Relaxed crystal structures

ScSe (Fm-3m), no spin, relaxed in r2SCAN:
{"group": "Fm-3m", "cell": {"a": 5.46}, "sites": [["Sc", "4a", 0, 0, 0], ["Se", "4b", 0.5, 0.5, 0.5]]}

In (I4/mmm), no spin, relaxed in r2SCAN:
{"group": "I4/mmm", "cell": {"a": 3.286, "c": 4.872}, "sites": [["In", "2a", 0, 0, 0]]}

CaScBi (I4/mmm), relaxed in r2SCAN:
{"group": "I4/mmm", "cell": {"a": 4.59, "c": 16.506}, "sites": [["Ca", "4e", 0, 0, 0.1697], ["Sc", "4c", 0, 0.5, 0], ["Bi", "4e", 0, 0, 0.3694]]}

Sc4MgAg3 (Pmmm), relaxed in r2SCAN:
{"group": "Pmmm", "cell": {"a": 3.464, "b": 4.877, "c": 9.74}, "sites": [["Sc", "1a", 0, 0, 0], ["Sc", "1c", 0, 0, 0.5], ["Sc", "2r", 0, 0.5, 0.26], ["Mg", "1f", 0.5, 0.5, 0], ["Ag", "1h", 0.5, 0.5, 0.5], ["Ag", "2s", 0.5, 0, 0.2409]]}

CaScBi (P4/nmm), relaxed in r2SCAN:
{"group": "P4/nmm", "origin": 2, "cell": {"a": 4.533, "c": 8.403}, "sites": [["Sc", "2a", 0.75, 0.25, 0], ["Ca", "2c", 0.25, 0.25, 0.3438], ["Bi", "2c", 0.25, 0.25, 0.7408]]}
